Relaxed structures: amorphous Zn50Ge24W20Ga6 oxide

A learned potential made each cell by melting and quenching, and DFT then relaxed it at 0 K.

A cell of the glass, with its volume free (Ga2Ge9O64W8Zn19), relaxed in r2SCAN+rVV10:
102
Lattice="11.0624 0 0 0 11.0624 0 0 0 11.0624" pbc="T T T"
Ge 3.201 3.786 0.092
O 7.63 0.005 0.173
O 9.2 7.295 0.348
Zn 3.106 0.4 0.36
O 4.117 7.089 0.405
Ge 8.345 1.584 0.455
O 4.804 10.571 0.516
O 7.226 5.797 0.906
Zn 6.369 4.073 1.045
Zn 2.219 7.403 1.048
O 1.331 0.084 1.111
O 10.011 4.766 1.195
O 6.761 8.562 1.216
Zn 4.71 8.751 1.154
O 4.263 4.351 1.351
O 0.492 8.545 1.382
O 1.532 5.639 1.506
Ge 8.804 6.003 1.638
O 3.006 8.927 2.019
O 8.568 1.988 2.134
W 0.75 10.09 2.568
O 10.123 10.355 2.689
O 3.255 2.369 2.876
O 5.989 3.77 2.95
O 8.844 7.56 2.865
W 7.323 8.616 2.89
Zn 9.641 3.402 2.98
Ge 4.246 3.843 3.184
Ge 1.376 5.181 3.178
O 7.409 10.331 3.246
O 0.622 3.486 3.259
O 8.635 5.124 3.274
O 5.769 7.842 3.488
O 1.258 0.564 3.71
Zn 7.86 1.166 3.742
O 3.039 5.068 3.745
Ge 1.776 2.183 3.79
Zn 3.257 8.738 3.865
O 1.27 9.006 3.985
O 0.364 6.199 4.15
Zn 7.119 4.215 4.441
O 3.96 10.487 4.436
O 6.031 1.299 4.569
Zn 9.453 6.226 4.568
O 8.474 2.879 4.65
O 4.587 3.484 5.054
O 7.677 8.297 5.083
Ga 5.84 7.242 5.269
O 3.918 7.628 5.27
Zn 0.503 7.798 5.354
O 8.508 0.281 5.516
O 2.122 2.781 5.463
W 5.039 0.253 5.552
O 6.5 5.589 5.584
O 10.312 9.257 5.74
O 10.751 1.845 5.765
W 8.624 9.626 6.005
O 6.186 10.16 6.307
Zn 8.69 2.123 6.358
O 9.872 6.679 6.372
W 3.931 3.617 6.731
O 4.161 1.314 6.773
W 0.685 2.827 6.817
O 10.968 4.414 6.842
O 3.614 5.337 6.835
O 1.718 7.644 6.812
O 5.53 7.525 7.119
W 3.444 7.901 7.093
O 3.62 9.667 7.263
O 8.163 4.724 7.509
Zn 6.289 5.514 7.553
O 8.356 9.469 7.732
O 2.452 3.034 7.804
O 5.412 3.535 7.783
W 9.536 5.715 7.927
Zn 6.43 9.014 7.947
O 8.257 2.102 8.147
O 0.22 2.046 8.392
Zn 3.693 0.236 8.476
O 3.556 7.396 8.844
Zn 6.523 2.267 8.933
O 8.751 6.973 8.859
O 5.603 0.498 9.065
Zn 9.624 2.796 9.262
O 10.287 4.696 9.366
O 6.076 6.059 9.429
O 2.138 0.237 9.586
Zn 1.865 2.162 9.568
O 3.557 4.839 9.791
O 6.324 8.945 9.814
Ge 4.436 6.332 9.953
O 10.459 9.513 9.961
Zn 0.218 0.068 10.437
O 0.727 6.844 10.398
Ge 6.146 10.59 10.449
Zn 7.374 7.266 10.452
O 3.656 2.172 10.691
O 9.933 1.59 10.752
O 7.176 2.772 10.83
O 1.429 3.598 10.903
Ge 10.683 8.134 10.924
Ga 0.303 5.109 11.018

A cell of the glass, with its volume free (Ga2Ge9O64W8Zn19), relaxed in r2SCAN+rVV10:
102
Lattice="11.0907 0 0 0 11.0907 0 0 0 11.0907" pbc="T T T"
Zn 2.944 10.742 0.044
Zn 9.642 3.666 0.297
Ga 3.904 7.959 0.646
O 1.036 0.324 0.738
O 0.33 3.183 1.02
Zn 0.328 6.978 1.034
O 10.046 5.596 1.138
O 10.834 8.963 1.114
O 2.541 6.637 1.24
Zn 8.621 1.129 1.318
Ge 8.364 5.85 1.397
O 3.254 9.469 1.441
Zn 4.707 1.716 1.542
O 3.039 2.866 1.484
O 8.011 7.554 1.544
O 5.79 3.261 1.745
O 5.228 7.158 1.692
Zn 5.134 5.136 2.002
W 0.229 10.398 2.015
O 8.872 2.994 2.104
O 6.431 9.752 2.13
W 1.472 3.087 2.337
Ge 6.567 8.055 2.429
O 9.906 0.302 2.562
O 7.174 1.148 2.558
O 7.33 5.077 2.638
Ge 7.239 3.124 2.722
O 4.575 0.516 3.096
Zn 2.246 6.4 3.094
O 0.411 7.231 3.076
O 1.517 4.58 3.278
Zn 3.26 10.185 3.26
O 1.014 1.746 3.448
O 1.317 10.015 3.358
Ge 6.218 10.997 3.364
O 5.037 5.265 3.984
O 9.501 9.184 3.987
Zn 10.269 1.655 4.118
O 6.558 7.673 4.12
O 9.065 6.315 4.26
W 10.247 7.609 4.323
O 6.722 2.937 4.401
Zn 7.107 5.829 4.477
O 2.73 6.7 4.899
O 6.681 10.429 4.93
O 9.245 2.977 5.029
O 3.532 10.15 5.272
Ge 4.262 5.948 5.355
Zn 8.631 10.423 5.545
O 10.347 0.316 5.556
O 11.02 7.555 5.931
Zn 6.409 8.595 5.872
O 3.347 1.927 6.035
W 7.733 2.794 5.999
O 7.336 4.884 6.122
Zn 1.478 6.463 6.358
O 5.132 7.059 6.4
O 7.986 1.117 6.495
O 3.698 4.716 6.521
W 3.126 0.205 6.568
O 8.269 8.809 6.565
O 5.92 2.614 6.809
Ge 4.32 3.176 7.011
Ge 10.907 0.867 7.113
O 0.261 2.575 7.132
O 1.418 11.055 7.128
O 0.941 5.093 7.534
O 2.372 7.735 7.639
O 8.357 3.396 7.804
Ge 7.827 5.13 7.802
Ga 9.178 8.069 7.935
O 4.179 11.079 7.939
O 5.773 8.897 7.954
O 9.077 6.265 8.074
Zn 4.379 7.434 8.154
O 10.879 8.69 8.367
O 9.959 0.483 8.509
W 0.697 3.71 8.646
O 3.994 2.827 8.665
O 6.348 5.34 8.761
Zn 8.299 1.783 9.102
W 1.382 8.268 9.085
O 6.87 0.209 9.23
Zn 5.28 1.445 9.291
O 1.286 1.986 9.399
W 6.634 9.514 9.388
O 10.294 4.007 9.505
O 8.212 8.673 9.504
O 1.933 9.798 9.79
O 1.996 4.304 9.885
O 3.521 7.48 9.917
O 6.623 2.718 9.98
Zn 10.993 0.936 10.184
O 0.866 7.014 10.229
Ge 6.258 4.388 10.292
Zn 2.909 2.587 10.361
Zn 2.996 5.682 10.62
O 5.578 9.114 10.729
O 9.308 1.671 10.78
O 4.116 1.097 10.876
O 4.791 4.938 11.073
O 7.785 4.944 11.059

A cell of the glass, with its volume free (Ga2Ge9O60W7Zn18), relaxed in r2SCAN+rVV10:
96
Lattice="10.7993 0 0 0 10.7993 0 0 0 10.7993" pbc="T T T"
O 6.28 0.986 0.022
O 5.39 3.376 0.031
Ge 8.206 0.698 0.449
O 2.857 5.226 0.457
Zn 2.347 9.177 0.625
O 9.907 0.139 0.831
O 7.697 5.057 0.839
Ge 2.079 1.235 0.974
O 3.633 2.098 1.077
O 0.864 2.47 1.122
O 0.484 8.843 1.113
W 8.377 6.62 1.331
W 5.454 1.737 1.432
Zn 5.422 7.689 1.353
O 3.707 8.414 1.83
O 5.015 5.798 1.878
Zn 3.161 6.364 2.018
O 7.564 1.031 2.062
O 7.183 7.696 2.101
O 1.913 0.09 2.314
O 4.958 0.396 2.475
O 6.243 3.079 2.473
W 10.591 9.957 2.504
O 9.548 6.219 2.576
O 9.116 9.179 2.841
Zn 0.331 2.718 2.95
Ge 5.607 4.654 3.009
Zn 3.552 9.964 3.119
O 1.798 6.143 3.203
O 9.365 3.351 3.303
O 10.234 0.793 3.413
Ga 8.549 1.739 3.448
O 0.852 8.919 3.724
O 4.241 3.967 3.863
O 6.936 5.378 3.893
O 1.733 2.992 4.147
Zn 9.289 5.02 4.205
Ge 1.007 7.185 4.281
O 7.371 1.344 4.806
O 5.332 7.314 4.78
O 3.364 9.916 5.013
O 10.555 6.241 5.055
W 3.018 3.574 5.252
W 6.799 6.529 5.491
Zn 3.796 8.099 5.631
Zn 1.384 9.755 5.615
O 1.831 7.71 5.795
O 7.944 7.834 5.77
O 8.198 5.056 5.908
O 3.295 5.221 5.918
O 10.164 9.21 5.937
O 3.933 2.259 6.009
Zn 3.879 0.377 6.417
O 9.248 2.5 6.358
O 1.052 0.552 6.57
W 7.342 1.232 6.601
Ga 0.187 2.099 6.731
O 1.558 3.412 6.692
Zn 0.507 6.236 6.823
O 5.813 0.417 6.901
O 6.088 6.034 7.032
O 8.497 0.031 7.224
Ge 8.604 4.007 7.255
W 9.286 8.896 7.407
O 7.135 2.816 7.532
O 4.242 7.799 7.518
O 10.284 4.57 7.632
Zn 3.76 5.903 7.616
O 9.883 7.238 7.868
O 2.969 10.245 7.882
O 7.493 8.603 8.141
O 1.818 5.685 8.176
Ge 1.247 3.932 8.509
Zn 1.346 0.355 8.586
O 0.401 2.235 8.692
Ge 3.67 8.901 8.725
O 10.363 9.702 8.664
O 8.007 4.826 8.856
Zn 6.451 6.059 8.959
O 4.688 5.342 9.175
O 2.783 3.28 9.279
Zn 9.705 5.806 9.29
Ge 6.681 8.971 9.637
O 5.042 9.582 9.66
O 2.531 8.087 9.809
O 0.333 4.669 10.042
Zn 1.809 6.271 10.047
Zn 7.238 3.632 10.277
Ge 3.919 4.206 10.269
O 2.049 0.142 10.418
O 8.595 2.23 10.421
O 6.492 7.387 10.396
Zn 10.425 2.828 10.493
Zn 9.987 9.167 10.483
O 7.946 9.868 10.499
O 9.341 7.25 10.678

A cell of the glass, with its volume free (Ga2Ge9O64W8Zn19), relaxed in r2SCAN+rVV10:
102
Lattice="11.2472 0 0 0 11.2472 0 0 0 11.2472" pbc="T T T"
Zn 5.232 7.271 0.027
W 0.359 4.221 0.098
Zn 8.151 5.165 0.244
O 1.135 2.606 0.386
O 3.779 4.073 0.354
Zn 3 2.175 0.681
O 6.029 9.066 0.672
O 9.017 8.766 0.92
O 1.605 9.32 1.214
O 4.271 6.449 1.427
O 8.089 1.004 1.484
O 0.382 4.937 1.782
O 9.809 3.155 1.928
W 4.49 4.736 1.942
O 2.77 0.558 2.003
O 9.11 5.829 1.981
O 10.87 0.143 2.057
O 6.277 4.694 2.12
O 4.168 2.722 2.332
Ga 9.312 7.687 2.344
W 9.592 1.396 2.362
Zn 5.788 9.932 2.386
Ga 1.327 10.753 2.389
Ge 10.133 4.685 2.97
O 10.948 8.045 3.017
Ge 3.83 1.295 3.27
O 5.303 0.355 3.394
O 3.674 5 3.531
Zn 7.395 5.556 3.494
O 0.337 2.295 3.579
O 7.953 7.498 3.577
O 7.467 10.173 3.598
O 5.345 8.521 3.887
O 9.02 1.303 4.025
O 8.738 4.275 4.093
O 1.384 10.044 4.08
Zn 1.872 5.403 4.233
O 11.196 5.241 4.293
Zn 7.033 0.591 4.41
Ge 7.001 8.707 4.446
Ge 0.137 8.836 4.48
Zn 4.553 6.848 4.587
O 2.886 1.393 4.725
O 2.646 7.124 4.669
O 6.231 5.949 5.052
O 10.052 9.72 5.247
W 0.781 2.507 5.274
O 1.948 3.815 5.541
Zn 2.426 11.004 5.604
Zn 8.512 3.148 5.665
O 0.553 7.803 5.847
O 7.298 1.632 6.012
O 0.792 0.855 6.113
O 10.517 3.151 6.062
Zn 10.495 5.363 6.124
O 8.897 6.515 6.086
O 7.315 8.68 6.173
Ge 2.366 7.737 6.328
Ge 7.271 5.99 6.463
Zn 9.284 8.354 6.467
O 2.866 9.438 6.522
Zn 10.462 11.056 6.549
O 4.037 6.888 6.711
O 7.534 4.335 6.972
O 5.912 10.895 7.404
O 8.635 10.891 7.433
W 7.225 0.784 7.74
O 3.333 0.691 7.757
O 6.565 6.72 7.931
O 10.81 5.692 7.968
O 1.899 7.332 8.019
Zn 6.762 9.079 8.018
O 5.805 2.34 8.145
O 10.389 8.619 8.058
O 8.798 2.375 8.154
Ge 4.834 7.087 8.235
Zn 3.582 9.999 8.236
Ge 0.183 7.209 8.418
O 10.865 0.376 8.452
O 3.232 3.532 8.561
W 4.098 2.003 8.699
Zn 7.346 3.865 8.763
O 4.965 8.762 8.765
W 10.297 1.951 9.125
O 0.335 3.134 9.159
Zn 9.6 10.009 9.2
O 7.266 0.753 9.553
O 7.899 9.205 9.608
O 4.439 6.305 9.73
O 2.259 9.856 9.696
Zn 3.202 4.912 9.935
O 0.383 7.624 10.218
O 4.065 1.489 10.393
O 1.44 5.305 10.473
O 7.219 3.709 10.594
O 10.879 10.315 10.673
O 9.747 1.646 10.773
O 9.935 4.529 10.789
W 1.005 9.242 10.769
Zn 7.674 1.926 11.053
O 7.174 6.814 11.077
Ge 7.595 8.531 11.208
